Relaxed surfaces of InN (R3m)

Miller indices refer to the conventional cell with roughly a = 3.5 Å, c = 43.2 Å. A slab's termination, or an adsorbate's site, needn't be the most stable one. Unless it was free, the lattice is the bulk crystal's, which may come from another functional.

A (11-20) slab (30 In and 30 N atoms), relaxed in r2SCAN:
60
Lattice="6.13 0 0 2.0433 14.3865 0 0 0 23.188" pbc="T T F"
N 6.134 2.157 7.11
N 6.106 7.913 7.127
N 2.077 10.771 7.12
N 4.016 4.999 7.155
N 4.17 13.637 7.152
In 0.252 0.122 7.321
In 5.889 5.873 7.335
In 4.251 2.963 7.394
In 1.856 8.732 7.357
In 3.949 11.6 7.388
N 3.036 2.131 8.946
In 1.012 2.873 8.886
N 0.968 5.023 8.916
In 2.999 5.724 8.893
N 3.064 7.887 8.929
In 5.089 8.622 8.901
N 5.167 10.777 8.946
In 7.194 11.508 8.882
N 7.217 13.66 8.908
In 5.182 14.354 8.895
N 6.118 2.15 10.689
In 4.068 2.859 10.738
N 4.038 5.023 10.702
In 6.086 5.73 10.723
N 6.121 7.902 10.7
In 2.04 8.612 10.725
N 2.083 10.784 10.69
In 4.13 11.496 10.741
N 4.145 13.66 10.706
In 2.095 14.366 10.717
In 1.003 2.859 12.45
In 7.195 11.496 12.447
N 3.053 2.15 12.499
N 0.973 5.023 12.486
In 3.021 5.73 12.465
N 3.056 7.902 12.488
In 5.105 8.612 12.463
N 5.148 10.784 12.498
N 7.21 13.66 12.482
In 5.16 14.366 12.471
N 6.101 2.131 14.242
N 2.102 10.777 14.242
In 4.077 2.873 14.302
N 4.033 5.023 14.272
In 6.064 5.724 14.295
N 6.129 7.887 14.259
In 2.024 8.622 14.286
In 4.129 11.508 14.306
N 4.152 13.66 14.279
In 2.117 14.354 14.293
In 1.186 2.963 15.794
In 4.921 8.732 15.831
In 7.014 11.6 15.8
In 3.317 0.122 15.867
In 2.824 5.873 15.853
N 0.951 4.999 16.033
N 7.236 13.637 16.036
N 3.069 2.157 16.078
N 3.041 7.913 16.061
N 5.142 10.771 16.068

A (10-11) slab (20 In and 20 N atoms), relaxed in r2SCAN with the first 16 atoms held:
40
Lattice="3.5392 0 0 -1.7696 14.4227 0 0 0 26.1109" pbc="T T F"
N 1.77 8.116 11.043
In 1.77 5.953 11.196
N 1.77 2.379 11.45
In 1.77 0.215 11.604
N 0 11.064 11.858
In 0 8.901 12.011
N 1.77 14.004 12.673
In 1.77 11.846 12.826
N 1.77 5.391 13.285
In 1.77 3.233 13.438
N 0 8.333 14.1
In 0 6.17 14.254
N 0 2.596 14.507
In 0 0.432 14.661
N 1.77 11.281 14.915
In 1.77 9.118 15.068
N 1.77 4.955 7.253
In 1.77 2.986 7.591
In 0 5.83 8.028
N 0 7.893 8.186
N 0 2.023 8.324
In 1.77 14.381 8.746
In 1.77 8.79 8.838
N 1.77 10.918 8.812
N 0 13.727 9.611
In 0 11.498 9.705
N 0 5.161 10.238
In 0 3.063 10.424
In 0 12.153 15.803
N 0 14.27 15.777
N 0 5.589 16.369
In 0 3.363 16.545
In 1.77 6.279 17.199
N 1.77 8.448 17.294
N 1.77 2.976 17.567
In 1.77 0.894 17.915
In 0 9.38 17.989
N 0 11.467 18.028
In 1.77 12.544 18.613
N 0 0.112 18.785

A (0001) slab (5 In and 5 N atoms), relaxed in r2SCAN with the first 2 atoms held:
10
Lattice="3.5392 0 0 -1.7696 3.065 0 0 0 26.5575" pbc="T T F"
N 0 0 12.922
In 1.77 1.022 13.633
N 0 0 7.473
In 0 2.043 7.844
N 0 2.043 10.102
In 0 0 10.701
N 1.77 1.022 15.851
In 0 0 16.489
N 0 0 18.752
In 0 2.043 19.389

A (01-12) slab (40 In and 40 N atoms), relaxed in r2SCAN with the first 30 atoms held:
80
Lattice="7.0784 0 0 0 14.5309 0 0 0 26.4783" pbc="T T F"
N 1.77 0.853 11.318
N 5.309 0.853 11.318
In 0 10.249 11.621
In 3.539 10.249 11.621
In 1.77 4.4 11.822
In 5.309 4.4 11.822
N 0 12.391 11.925
N 3.539 12.391 11.925
N 1.77 6.547 12.127
N 5.309 6.547 12.127
In 0 7.11 13.239
In 3.539 7.11 13.239
In 1.77 1.269 13.441
In 5.309 1.269 13.441
N 0 9.258 13.544
N 3.539 9.258 13.544
N 1.77 3.411 13.746
N 5.309 3.411 13.746
In 0 12.805 14.048
In 3.539 12.805 14.048
N 0 0.422 14.353
N 3.539 0.422 14.353
In 1.77 9.818 14.656
In 5.309 9.818 14.656
In 0 3.969 14.857
In 3.539 3.969 14.857
N 1.77 11.96 14.96
N 5.309 11.96 14.96
N 0 6.116 15.162
N 3.539 6.116 15.162
N 0 10.213 7.402
N 3.539 11.226 7.392
In 1.847 2.237 7.658
In 5.232 2.237 7.658
N 1.792 4.254 7.707
N 5.286 4.254 7.707
In 0 8.243 7.65
In 3.539 13.337 7.997
N 3.539 1.025 8.138
N 0 1.317 8.213
In 0 13.772 8.324
In 1.815 10.727 8.499
In 5.263 10.727 8.499
In 0 4.784 8.683
In 3.539 4.98 8.674
N 1.7 12.862 8.99
N 5.378 12.862 8.99
N 3.539 7.048 9.066
N 0 6.901 9.156
In 1.864 7.549 10.221
In 5.215 7.549 10.221
In 3.539 1.699 10.43
In 0 1.753 10.485
N 1.768 9.715 10.467
N 5.31 9.715 10.467
N 3.539 3.832 10.684
N 0 3.864 10.714
In 1.769 13.234 11.096
In 5.309 13.234 11.096
In 1.742 6.655 16.29
In 5.337 6.655 16.29
In 0 0.777 16.541
In 3.539 0.765 16.535
N 1.769 8.768 16.577
N 5.309 8.768 16.577
N 3.539 2.946 16.822
N 0 2.976 16.838
In 1.756 12.415 17.207
In 5.322 12.415 17.207
N 1.769 14.517 17.29
N 5.309 14.517 17.29
In 0 9.581 17.438
In 1.777 3.735 17.706
In 5.301 3.735 17.706
In 3.539 9.386 17.711
N 3.539 11.424 17.766
N 0 11.526 17.979
N 1.779 5.724 18.252
N 5.299 5.724 18.252
In 3.539 6.639 18.926
